Relaxed point defects in Hf2Zr2O (P4/mmm)

Each is one defect in a periodic cell, named by the atoms that it adds and removes. Nearby atoms may have rearranged, and its site needn't be the most stable one. Unless it was free, the lattice is the bulk crystal's, which may come from another functional.

One interstitial He atom (HeHf8O4Zr8), relaxed in r2SCAN with the lattice free:
21
Lattice="9.1797 -9.1798 0.0157 9.1679 -18.3713 0.0235 13.7656 -13.7663 -4.4152" pbc="T T T"
He 15.05 -19.692 -3.305
O 13.758 -18.409 -2.263
Zr 20.624 -27.563 -2.196
Zr 18.331 -25.256 -2.197
Zr 16.012 -22.978 -2.222
O 18.321 -22.972 -2.25
Zr 18.325 -20.663 -2.22
Zr 13.73 -16.096 -2.215
Zr 11.425 -13.801 -2.211
O 13.736 -13.824 -2.222
O 9.185 -9.195 -2.23
Zr 22.79 -29.941 -2.104
Zr 16.112 -18.261 -2.122
Hf 11.526 -16.176 -0.088
Hf 9.03 -13.684 -0.072
Hf 13.737 -18.386 -0.025
Hf 6.841 -11.492 -0.02
Hf 9.153 -9.177 0.002
Hf 6.853 -6.896 -0.001
Hf 4.541 -4.613 -0.007
Hf 2.257 -2.312 -0.009

One interstitial H atom (HHf32O16Zr32), relaxed in r2SCAN with the lattice free:
81
Lattice="-9.1152 0 -8.8946 0 -9.1182 -8.8946 -18.2303 -18.2363 -17.7893" pbc="T T T"
Zr -22.79 -25.079 -28.924
Zr -25.061 -22.791 -28.913
O -22.787 -22.8 -28.921
Hf -20.506 -25.079 -26.7
Hf -22.786 -22.8 -26.697
Hf -25.067 -20.52 -26.697
Hf -20.505 -20.52 -26.697
Zr -18.228 -25.079 -24.499
Zr -20.511 -22.791 -24.48
O -18.228 -22.797 -24.478
Zr -22.786 -20.52 -24.475
Zr -18.228 -20.519 -24.468
Zr -25.061 -18.248 -24.48
O -22.787 -18.239 -24.472
Zr -20.508 -18.24 -24.472
O -18.228 -18.24 -24.471
Hf -18.228 -22.789 -22.249
Hf -20.507 -20.521 -22.249
Hf -15.95 -20.521 -22.249
Hf -22.788 -18.24 -22.249
Hf -18.228 -18.236 -22.249
Hf -20.505 -15.961 -22.249
Hf -15.951 -15.961 -22.249
Zr -18.228 -20.519 -20.03
Zr -13.671 -20.52 -20.023
Zr -20.508 -18.24 -20.026
O -18.228 -18.24 -20.027
Zr -15.949 -18.24 -20.026
O -13.67 -18.239 -20.026
Zr -18.228 -15.961 -20.024
Zr -13.667 -15.961 -20.029
Zr -20.508 -13.682 -20.026
O -18.228 -13.681 -20.027
Zr -15.949 -13.682 -20.026
O -13.67 -13.682 -20.026
Hf -18.228 -18.244 -17.806
Hf -13.671 -18.239 -17.802
Hf -15.951 -15.961 -17.806
Hf -11.391 -15.961 -17.798
Hf -18.228 -13.677 -17.806
Hf -13.671 -13.682 -17.802
Hf -15.952 -11.402 -17.802
Hf -11.39 -11.402 -17.802
Zr -13.675 -15.961 -15.575
Zr -9.113 -15.961 -15.58
Zr -15.946 -13.673 -15.585
O -13.671 -13.682 -15.577
Zr -11.393 -13.682 -15.578
O -9.113 -13.681 -15.576
Zr -13.671 -11.402 -15.58
Zr -9.113 -11.402 -15.574
Zr -15.949 -9.122 -15.578
O -13.67 -9.121 -15.577
Zr -11.396 -9.13 -15.585
O -9.113 -9.124 -15.583
Hf -13.672 -13.681 -13.355
Hf -9.113 -13.686 -13.355
Hf -11.392 -11.401 -13.355
Hf -6.835 -11.401 -13.355
Hf -13.669 -9.122 -13.355
Hf -9.113 -9.133 -13.355
Hf -11.381 -6.843 -13.355
H -9.113 -6.843 -13.355
Hf -6.846 -6.843 -13.355
Zr -9.113 -11.402 -11.136
Zr -4.556 -11.402 -11.129
Zr -11.396 -9.13 -11.124
O -9.113 -9.124 -11.126
Zr -6.831 -9.13 -11.124
O -4.556 -9.121 -11.132
Zr -9.113 -6.843 -11.105
Zr -11.396 -4.555 -11.124
O -9.113 -4.561 -11.126
Hf -9.113 -9.126 -8.904
Hf -4.556 -9.121 -8.907
Hf -6.836 -6.843 -8.903
Hf -9.113 -4.559 -8.904
Zr -4.552 -6.843 -6.68
Zr -6.833 -4.563 -6.683
O -4.555 -4.564 -6.683
Hf -4.554 -4.563 -4.46

One interstitial S atom (Hf32O16SZr32), relaxed in r2SCAN with the lattice free:
81
Lattice="-9.1323 0 -8.9191 0 -9.1561 -8.9191 -18.2646 -18.3123 -17.8382" pbc="T T T"
Zr -22.818 -25.176 -28.99
O -22.839 -22.886 -28.991
Zr -22.825 -20.598 -28.981
Hf -22.819 -22.885 -26.759
Hf -25.107 -20.605 -26.759
Hf -20.543 -20.591 -26.759
O -18.259 -22.894 -24.529
Zr -15.957 -22.851 -24.488
Zr -22.825 -20.598 -24.537
Zr -18.259 -20.586 -24.52
O -22.811 -18.31 -24.527
Zr -20.543 -18.306 -24.539
O -18.259 -18.303 -24.537
Zr -18.259 -16.02 -24.503
Hf -18.259 -22.855 -22.278
Hf -20.55 -20.598 -22.299
Hf -15.968 -20.598 -22.299
Hf -18.259 -18.341 -22.321
Hf -20.552 -16.02 -22.32
Hf -15.967 -16.02 -22.32
Zr -18.259 -16.02 -20.322
Zr -18.259 -20.61 -20.078
O -18.259 -18.303 -20.07
Zr -15.957 -18.345 -20.11
O -13.679 -18.31 -20.072
Zr -11.411 -18.306 -20.06
Zr -13.7 -16.02 -20.071
Zr -20.561 -13.695 -20.11
O -18.259 -13.737 -20.07
Zr -15.957 -13.695 -20.11
O -13.679 -13.73 -20.072
Zr -11.411 -13.734 -20.06
Zr -13.693 -11.442 -20.062
Hf -13.699 -18.311 -17.84
S -18.259 -16.02 -17.84
Hf -15.817 -16.02 -17.84
Hf -11.422 -16.02 -17.84
Hf -13.699 -13.729 -17.84
Hf -18.259 -13.533 -17.84
Hf -15.975 -11.435 -17.84
Hf -11.411 -11.449 -17.84
Zr -13.7 -16.02 -15.608
O -13.679 -13.73 -15.608
Zr -11.411 -13.734 -15.62
O -9.127 -13.737 -15.618
Zr -9.127 -11.454 -15.601
Zr -13.693 -11.442 -15.618
Zr -15.975 -9.15 -15.62
O -13.707 -9.154 -15.608
Zr -11.429 -9.189 -15.569
Zr -6.825 -9.189 -15.569
O -9.127 -9.147 -15.61
Zr -9.127 -6.864 -15.358
Hf -13.693 -13.712 -13.38
Hf -9.127 -13.699 -13.402
Hf -11.418 -11.442 -13.38
Hf -6.836 -11.442 -13.38
Hf -13.693 -9.172 -13.38
Hf -9.127 -9.185 -13.359
Hf -11.419 -6.864 -13.36
Hf -6.834 -6.864 -13.36
Zr -9.127 -11.43 -11.159
O -4.575 -9.154 -11.153
Zr -9.127 -6.864 -11.177
Zr -6.843 -9.15 -11.14
O -9.127 -9.147 -11.143
O -9.127 -4.581 -11.143
Zr -6.843 -4.578 -11.14
Hf -4.554 -9.155 -8.921
Hf -9.127 -9.143 -8.921
Hf -6.832 -6.864 -8.921
Hf -2.437 -6.864 -8.921
Hf -9.127 -4.585 -8.921
Hf -9.127 -0.195 -8.921
Zr -4.554 -6.864 -6.689
Zr -6.843 -4.578 -6.701
O -4.575 -4.574 -6.689
Zr -2.296 -4.539 -6.65
Hf -4.561 -4.556 -4.461
Hf -4.561 -0.016 -4.461
Zr -2.296 -0.033 -2.272

One interstitial F atom (FHf32O16Zr32), relaxed in r2SCAN with the lattice free:
81
Lattice="-9.1267 0 -8.895 0 -9.1267 -8.895 -18.2535 -18.2535 -17.7901" pbc="T T T"
O -22.822 -22.824 -28.909
Hf -20.54 -20.543 -26.698
Zr -20.541 -22.816 -24.472
O -18.246 -22.837 -24.472
Zr -22.814 -20.544 -24.472
Zr -18.266 -20.541 -24.472
Zr -20.539 -18.269 -24.472
O -18.26 -18.262 -24.472
O -22.835 -18.248 -24.472
Hf -15.977 -20.538 -22.253
Hf -18.256 -18.258 -22.252
Hf -20.536 -15.979 -22.253
Hf -15.977 -15.979 -22.251
Zr -13.696 -20.543 -20.025
O -18.259 -18.261 -20.035
Zr -15.977 -18.254 -20.024
O -13.695 -18.261 -20.035
Zr -18.252 -15.979 -20.024
Zr -13.702 -15.979 -20.024
Zr -20.54 -13.698 -20.025
O -18.259 -13.697 -20.035
Zr -15.977 -13.704 -20.024
O -13.695 -13.697 -20.035
Hf -15.977 -15.979 -17.886
Hf -13.686 -18.271 -17.812
Hf -11.409 -15.979 -17.796
Hf -18.268 -13.688 -17.812
Hf -13.686 -13.688 -17.812
Hf -15.977 -11.412 -17.796
Hf -11.414 -11.416 -17.803
F -15.977 -15.979 -15.577
Zr -13.57 -15.979 -15.577
Zr -9.139 -15.979 -15.577
O -13.708 -13.711 -15.577
Zr -11.412 -13.69 -15.577
O -9.133 -13.696 -15.577
Zr -15.977 -13.573 -15.577
Zr -13.687 -11.415 -15.577
Zr -9.14 -11.417 -15.577
Zr -15.977 -9.141 -15.577
O -13.694 -9.136 -15.577
Zr -11.415 -9.142 -15.577
O -9.119 -9.121 -15.577
Hf -9.129 -13.7 -13.357
Hf -11.414 -11.416 -13.351
Hf -6.85 -11.42 -13.358
Hf -13.698 -9.132 -13.357
Hf -11.418 -6.852 -13.358
Hf -13.686 -13.688 -13.343
Hf -9.142 -9.144 -13.343
Hf -6.85 -6.852 -13.268
Zr -9.131 -11.416 -11.13
Zr -4.569 -11.416 -11.13
Zr -11.414 -9.133 -11.13
O -9.132 -9.135 -11.119
Zr -6.85 -9.127 -11.13
O -4.568 -9.135 -11.119
Zr -9.125 -6.852 -11.13
Zr -4.575 -6.852 -11.13
Zr -11.414 -4.572 -11.13
O -9.132 -4.57 -11.119
Zr -6.85 -4.578 -11.13
Hf -9.129 -9.132 -8.902
Hf -4.571 -9.132 -8.902
Hf -6.85 -6.852 -8.903
Hf -2.291 -6.852 -8.901
Hf -9.129 -4.573 -8.902
Hf -4.571 -4.573 -8.902
Hf -6.85 -2.293 -8.901
Zr -4.562 -6.852 -6.682
Zr -0.13 -6.852 -6.682
Zr -6.85 -4.564 -6.682
O -4.567 -4.569 -6.682
Zr -6.85 -0.132 -6.682
Hf -4.571 -4.573 -4.462
Hf -2.287 -2.289 -4.456
Hf -0.015 -4.561 -4.448
Hf -4.559 -0.017 -4.448
Zr -0.004 -2.289 -2.235
Zr -2.287 -0.006 -2.235
Hf -0.015 -0.017 -0.022

One interstitial Cl atom (ClHf32O16Zr32), relaxed in r2SCAN with the lattice free:
81
Lattice="9.1336 0 8.9203 0 9.1505 8.9203 18.2673 -18.3011 17.8406" pbc="T T T"
Zr 2.311 -0.023 2.266
Zr 6.86 -4.57 6.701
Zr 4.576 -2.281 6.702
O 4.56 0.006 6.691
Hf 6.864 -2.29 8.922
Hf 4.578 0.008 8.922
Hf 6.687 2.294 8.922
Hf 2.288 6.86 8.922
O 9.143 -4.573 11.148
O 9.143 0.022 11.145
Zr 9.143 -2.291 11.172
Zr 6.841 -0.023 11.186
Zr 4.579 2.294 11.153
O 4.56 4.583 11.154
Zr 6.841 4.611 11.186
Zr 9.143 2.294 11.43
Hf 11.435 -6.856 13.362
Hf 9.143 -4.537 13.364
Hf 11.437 -2.281 13.383
Hf 9.143 -0.025 13.401
Hf 6.85 2.294 13.403
Hf 4.576 4.597 13.383
Hf 4.576 9.142 13.383
Zr 13.709 -11.432 15.623
O 13.725 -9.145 15.611
Zr 15.993 -9.143 15.621
Zr 13.706 -6.856 15.612
O 13.725 -4.568 15.611
Zr 11.445 -4.539 15.579
Zr 9.143 -2.271 15.593
O 9.143 0.011 15.617
Zr 11.425 0.008 15.621
Zr 9.143 2.294 15.58
O 9.143 4.578 15.617
Zr 6.841 9.128 15.579
Hf 15.997 -11.422 17.843
Hf 13.708 -9.143 17.843
Hf 15.985 -6.856 17.843
Hf 13.708 -4.57 17.843
Hf 11.421 -2.272 17.843
Hf 9.143 0.009 17.843
Hf 11.434 2.294 17.843
Hf 9.143 4.58 17.843
Hf 9.143 8.919 17.843
O 18.276 -13.734 20.065
Zr 20.578 -13.69 20.107
Zr 18.276 -11.421 20.093
Zr 15.993 -9.143 20.064
O 18.276 -9.14 20.068
Zr 13.706 -6.856 20.073
Zr 18.276 -6.856 20.105
O 13.725 -4.568 20.074
Zr 15.993 -4.57 20.064
Zr 13.709 -2.281 20.063
Zr 11.425 0.008 20.064
O 13.694 0.006 20.074
Zr 11.425 4.581 20.064
Hf 20.569 -16.007 22.323
Hf 18.276 -13.687 22.321
Hf 20.571 -11.432 22.303
Hf 18.276 -9.176 22.284
Hf 15.983 -6.856 22.282
Hf 13.709 -4.554 22.303
Hf 15.982 -2.281 22.303
Hf 13.709 -0.008 22.303
Zr 18.276 -6.856 24.255
Zr 22.846 -16.007 24.532
Zr 20.559 -13.72 24.541
O 22.828 -13.718 24.532
Zr 18.276 -11.442 24.513
Zr 20.578 -9.173 24.499
O 18.276 -9.129 24.54
O 18.276 -4.584 24.54
Zr 15.974 -4.539 24.499
Hf 22.845 -13.72 26.763
Cl 18.276 -6.856 26.763
Hf 20.732 -6.856 26.763
Hf 18.276 -4.33 26.763
Zr 22.843 -11.432 28.983
O 22.858 -9.145 28.994
Hf 25.115 -11.432 31.223

One interstitial B atom (BHf32O16Zr32), relaxed in r2SCAN with the lattice free:
81
Lattice="-9.1265 0 -8.8986 0 -9.1433 -8.8986 -18.253 -18.2866 -17.7972" pbc="T T T"
Hf -25.087 -25.144 -31.141
Zr -22.804 -25.144 -28.928
O -22.821 -22.86 -28.927
Hf -22.804 -22.854 -26.701
Hf -25.084 -20.572 -26.701
Hf -20.545 -20.574 -26.701
O -18.251 -22.857 -24.474
Zr -22.814 -20.573 -24.475
Zr -18.251 -20.566 -24.49
O -22.807 -18.286 -24.475
Zr -20.534 -18.282 -24.484
O -18.251 -18.283 -24.484
Zr -15.955 -22.819 -24.435
Hf -20.531 -20.573 -22.252
Hf -15.971 -20.573 -22.252
Hf -18.251 -18.308 -22.266
Hf -20.541 -16.001 -22.261
Hf -15.961 -16.001 -22.261
Hf -18.251 -22.837 -22.237
Zr -15.955 -18.326 -20.068
Zr -18.251 -16.001 -20.11
Zr -20.547 -13.676 -20.068
Zr -15.955 -13.676 -20.068
Zr -13.688 -20.573 -20.029
O -18.251 -18.289 -20.03
O -13.681 -18.286 -20.028
Zr -11.407 -18.282 -20.02
Zr -13.698 -16.001 -20.029
O -18.251 -13.714 -20.03
O -13.681 -13.716 -20.028
Zr -11.407 -13.72 -20.02
Zr -18.251 -11.423 -20.014
Hf -13.698 -18.291 -17.802
B -18.251 -16.001 -17.802
Hf -15.92 -16.001 -17.802
Hf -11.417 -16.001 -17.802
Hf -18.251 -13.706 -17.802
Hf -13.698 -13.711 -17.802
Hf -15.957 -11.43 -17.802
Hf -11.419 -11.429 -17.802
Zr -13.698 -16.001 -15.576
Zr -9.125 -16.001 -15.573
O -13.681 -13.716 -15.577
Zr -11.407 -13.72 -15.585
O -9.125 -13.72 -15.585
Zr -13.688 -11.43 -15.576
Zr -9.125 -11.436 -15.591
Zr -15.968 -9.139 -15.585
O -13.695 -9.143 -15.577
O -9.125 -9.145 -15.575
Zr -11.42 -9.183 -15.537
Zr -6.829 -9.183 -15.537
Zr -9.125 -6.858 -15.495
Hf -13.688 -13.7 -13.353
Hf -9.125 -13.694 -13.368
Hf -11.404 -11.43 -13.353
Hf -6.845 -11.43 -13.353
Hf -13.688 -9.159 -13.353
Hf -9.125 -9.165 -13.339
Hf -11.415 -6.858 -13.344
Zr -4.561 -11.43 -11.13
O -9.125 -9.139 -11.121
Zr -6.842 -9.139 -11.121
O -4.568 -9.143 -11.13
Zr -9.125 -6.858 -11.133
O -9.125 -4.576 -11.121
Zr -6.842 -4.577 -11.121
Zr -9.125 -2.293 -11.115
Hf -9.125 -9.126 -8.904
Hf -4.551 -9.148 -8.904
Hf -6.832 -6.858 -8.904
Hf -2.329 -6.858 -8.904
Hf -9.125 -4.59 -8.904
Hf -9.125 -0.009 -8.904
Zr -4.551 -6.858 -6.677
Zr -6.842 -4.577 -6.686
O -4.568 -4.573 -6.678
Zr -2.294 -4.533 -6.638
Hf -4.561 -4.557 -4.455
Hf -4.561 -0.016 -4.455
Zr -2.294 -0.04 -2.271

One interstitial C atom (CHf32O16Zr32), relaxed in r2SCAN with the lattice free:
81
Lattice="-9.1352 0 -8.8799 0 -9.1325 -8.8799 -18.2705 -18.265 -17.7599" pbc="T T T"
Hf -25.104 -25.108 -31.076
Zr -22.822 -25.108 -28.858
Zr -25.114 -22.825 -28.855
O -22.838 -22.826 -28.859
Zr -22.829 -20.541 -28.851
Hf -22.828 -22.827 -26.638
Hf -25.103 -20.536 -26.638
Hf -20.556 -20.547 -26.638
O -18.262 -22.831 -24.426
Zr -15.963 -22.797 -24.386
Zr -22.829 -20.541 -24.424
Zr -18.262 -20.543 -24.44
O -22.82 -18.257 -24.417
Zr -20.544 -18.258 -24.421
O -18.262 -18.257 -24.421
Zr -18.262 -15.975 -24.411
Hf -18.262 -22.81 -22.192
Hf -20.541 -20.541 -22.198
Hf -15.982 -20.541 -22.198
Hf -18.262 -18.272 -22.204
Hf -20.554 -15.975 -22.2
Hf -15.969 -15.975 -22.2
Zr -20.56 -18.286 -20.009
O -18.262 -18.252 -19.97
Zr -15.963 -18.286 -20.009
O -13.685 -18.257 -19.979
Zr -18.262 -15.975 -20.018
Zr -13.701 -15.975 -19.978
Zr -20.56 -13.664 -20.009
O -18.262 -13.698 -19.97
Zr -15.963 -13.664 -20.009
O -13.685 -13.693 -19.979
Zr -18.262 -11.41 -19.956
Zr -13.694 -11.409 -19.971
Hf -13.695 -18.256 -17.758
Hf -18.262 -18.206 -17.758
C -18.262 -15.975 -17.758
Hf -15.966 -15.975 -17.758
Hf -11.414 -15.975 -17.758
Hf -18.262 -13.745 -17.758
Hf -13.695 -13.694 -17.758
Hf -15.968 -11.415 -17.758
Hf -11.42 -11.403 -17.758
Zr -9.126 -11.408 -15.56
Zr -13.701 -15.975 -15.538
O -13.685 -13.693 -15.537
Zr -11.409 -13.693 -15.541
O -9.126 -13.693 -15.541
Zr -13.694 -11.409 -15.544
Zr -11.425 -9.154 -15.506
Zr -6.827 -9.154 -15.506
Zr -15.979 -9.125 -15.541
O -13.703 -9.125 -15.537
O -9.126 -9.12 -15.546
Zr -9.126 -6.843 -15.498
Hf -13.694 -13.678 -13.318
Hf -9.126 -13.678 -13.324
Hf -11.406 -11.409 -13.318
Hf -6.847 -11.409 -13.318
Hf -13.694 -9.14 -13.318
Hf -9.126 -9.14 -13.312
Hf -11.419 -6.843 -13.316
Zr -11.409 -9.125 -11.095
O -9.126 -9.125 -11.095
Zr -6.844 -9.125 -11.095
O -4.567 -9.125 -11.099
Zr -9.126 -6.843 -11.104
Zr -11.409 -4.56 -11.095
O -9.126 -4.561 -11.095
Zr -9.126 -2.275 -11.076
Hf -9.126 -9.111 -8.878
Hf -4.557 -9.124 -8.878
Hf -6.839 -6.843 -8.878
Hf -2.287 -6.843 -8.878
Hf -9.126 -4.574 -8.878
Zr -4.552 -6.843 -6.658
Zr -6.844 -4.56 -6.661
O -4.567 -4.561 -6.657
Zr -2.29 -4.532 -6.627
Hf -4.559 -4.546 -4.438
Hf -4.559 -0.007 -4.438

One interstitial N atom (Hf32NO16Zr32), relaxed in r2SCAN with the lattice free:
81
Lattice="9.1354 0 8.8765 0 9.1197 8.8765 18.2707 -18.2393 17.7529" pbc="T T T"
Zr 2.3 -0.007 2.24
Hf 4.57 -4.545 4.44
Hf 4.57 -0.002 4.44
Zr 4.57 -2.273 6.666
O 4.561 0.008 6.659
Hf 9.137 -9.107 8.879
Hf 9.137 -4.559 8.879
Hf 6.848 -2.264 8.879
Hf 4.565 0.011 8.879
Hf 4.565 4.562 8.879
Zr 11.418 -9.116 11.097
Zr 9.137 -6.833 11.104
O 9.137 -4.551 11.097
Zr 11.418 -4.55 11.097
Zr 9.137 -2.266 11.074
Zr 6.839 -0.007 11.117
O 9.137 0.017 11.086
Zr 4.57 2.287 11.096
Zr 9.137 2.287 11.128
O 4.561 4.566 11.098
Zr 6.839 4.58 11.117
Hf 13.705 -13.665 13.317
Hf 13.705 -9.121 13.317
Hf 11.428 -6.833 13.318
Hf 9.137 -4.546 13.315
Hf 11.416 -2.273 13.317
Hf 9.137 -0.001 13.318
Hf 6.846 2.287 13.316
Zr 13.705 -11.393 15.543
O 13.714 -9.112 15.535
Zr 13.705 -6.833 15.538
O 13.714 -4.554 15.535
Zr 11.435 -4.539 15.517
O 9.137 0.004 15.536
Zr 11.418 0.003 15.536
Zr 9.137 2.287 15.53
Zr 6.857 4.57 15.536
O 9.137 4.569 15.536
Zr 6.839 9.112 15.517
Zr 9.137 6.854 15.56
Hf 18.273 -18.162 17.755
N 18.273 -15.953 17.755
Hf 18.273 -13.744 17.755
Hf 15.984 -11.402 17.755
Hf 13.71 -9.109 17.755
Hf 15.992 -6.833 17.755
Hf 13.71 -4.557 17.755
Hf 11.426 -2.282 17.755
Hf 11.418 2.287 17.755
O 18.273 -13.683 19.963
Zr 20.571 -13.659 19.993
Zr 18.273 -11.401 19.95
Zr 15.992 -9.116 19.973
O 18.273 -9.115 19.974
Zr 13.705 -6.833 19.972
O 13.714 -4.554 19.975
Zr 15.992 -4.55 19.973
Zr 13.705 -2.273 19.967
O 13.696 0.008 19.975
Hf 20.563 -15.953 22.192
Hf 18.273 -13.666 22.194
Hf 20.552 -11.393 22.193
Hf 18.273 -9.12 22.192
Hf 15.982 -6.833 22.194
Hf 15.994 -2.273 22.193
Zr 22.84 -15.953 24.414
Zr 20.553 -13.669 24.413
O 22.831 -13.674 24.412
O 18.273 -9.102 24.424
Zr 20.571 -9.127 24.393
Zr 18.273 -6.833 24.382
O 18.273 -4.564 24.424
Zr 15.975 -4.539 24.393
Zr 18.273 -2.281 24.436
Zr 15.992 0.003 24.413
Hf 25.131 -15.953 26.631
Hf 20.561 -11.384 26.631
Hf 20.55 -6.833 26.631
Zr 22.84 -11.393 28.844
O 22.849 -9.112 28.851
Hf 25.129 -11.393 31.07

One interstitial Ni atom (Hf32NiO16Zr32), relaxed in r2SCAN with the lattice free:
81
Lattice="9.1406 0 8.9148 0 9.1555 8.9148 18.2811 -18.3111 17.8295" pbc="T T T"
Zr 2.297 -0.028 2.257
Hf 2.304 2.288 4.477
Zr 6.853 -4.579 6.69
Zr 4.572 -2.289 6.67
O 4.561 -0.003 6.678
Hf 6.84 -2.301 8.909
Hf 4.588 -0.015 8.909
Hf 6.723 2.288 8.909
O 9.142 -4.586 11.126
Zr 9.142 -2.309 11.14
Zr 4.581 2.288 11.142
O 4.561 4.58 11.141
Zr 4.572 6.866 11.149
Zr 6.847 -0.028 11.171
O 9.142 -0.013 11.155
Zr 6.847 4.605 11.171
Zr 9.142 2.288 11.353
Hf 11.444 -6.867 13.342
Hf 9.142 -4.54 13.341
Hf 11.426 -2.289 13.367
Hf 9.142 -0.039 13.393
Hf 6.841 2.288 13.392
Hf 4.572 4.597 13.367
Hf 4.572 9.136 13.367
Zr 13.713 -11.445 15.584
O 13.724 -9.158 15.593
Zr 15.993 -9.155 15.604
Zr 13.704 -6.867 15.592
Zr 11.438 -4.55 15.562
O 13.724 -4.576 15.593
Zr 9.142 -2.269 15.593
O 9.142 0.008 15.607
Zr 11.432 0 15.604
Zr 9.142 2.288 15.578
O 9.142 4.569 15.607
Zr 9.142 6.846 15.593
Hf 15.981 -11.434 17.824
Hf 15.993 -6.867 17.824
Hf 13.697 -4.564 17.824
Hf 11.445 -2.278 17.824
Hf 9.142 0.017 17.824
Hf 11.433 2.288 17.824
Hf 9.142 4.56 17.824
Hf 9.142 8.993 17.824
Zr 15.993 -9.155 20.044
O 18.283 -9.148 20.041
Zr 15.993 -4.579 20.044
Zr 11.432 0 20.044
Zr 11.432 4.577 20.044
O 18.283 -13.721 20.07
Zr 20.579 -13.706 20.086
Zr 18.283 -11.425 20.055
Zr 18.283 -6.867 20.071
O 13.724 -4.576 20.056
Zr 13.713 -2.289 20.064
O 13.701 -0.003 20.056
Hf 18.283 -13.695 22.308
Hf 20.567 -11.445 22.282
Hf 18.283 -9.194 22.255
Hf 15.981 -6.867 22.257
Hf 13.713 -4.559 22.282
Hf 15.999 -2.289 22.282
Hf 13.713 -0.02 22.282
Zr 18.283 -6.867 24.295
Zr 22.862 -16.023 24.506
Zr 20.573 -13.734 24.519
O 22.842 -13.731 24.507
O 18.283 -9.169 24.494
Zr 20.579 -9.184 24.477
Zr 15.987 -4.55 24.477
O 18.283 -4.566 24.494
Hf 22.869 -13.719 26.739
Hf 20.585 -11.456 26.739
Hf 22.838 -9.171 26.739
Ni 18.283 -6.867 26.739
Hf 20.702 -6.867 26.739
Hf 18.283 -4.416 26.739
O 22.865 -9.158 28.971
Zr 22.845 -6.867 28.972
Hf 25.14 -11.445 31.196
Zr 25.128 -9.184 33.392
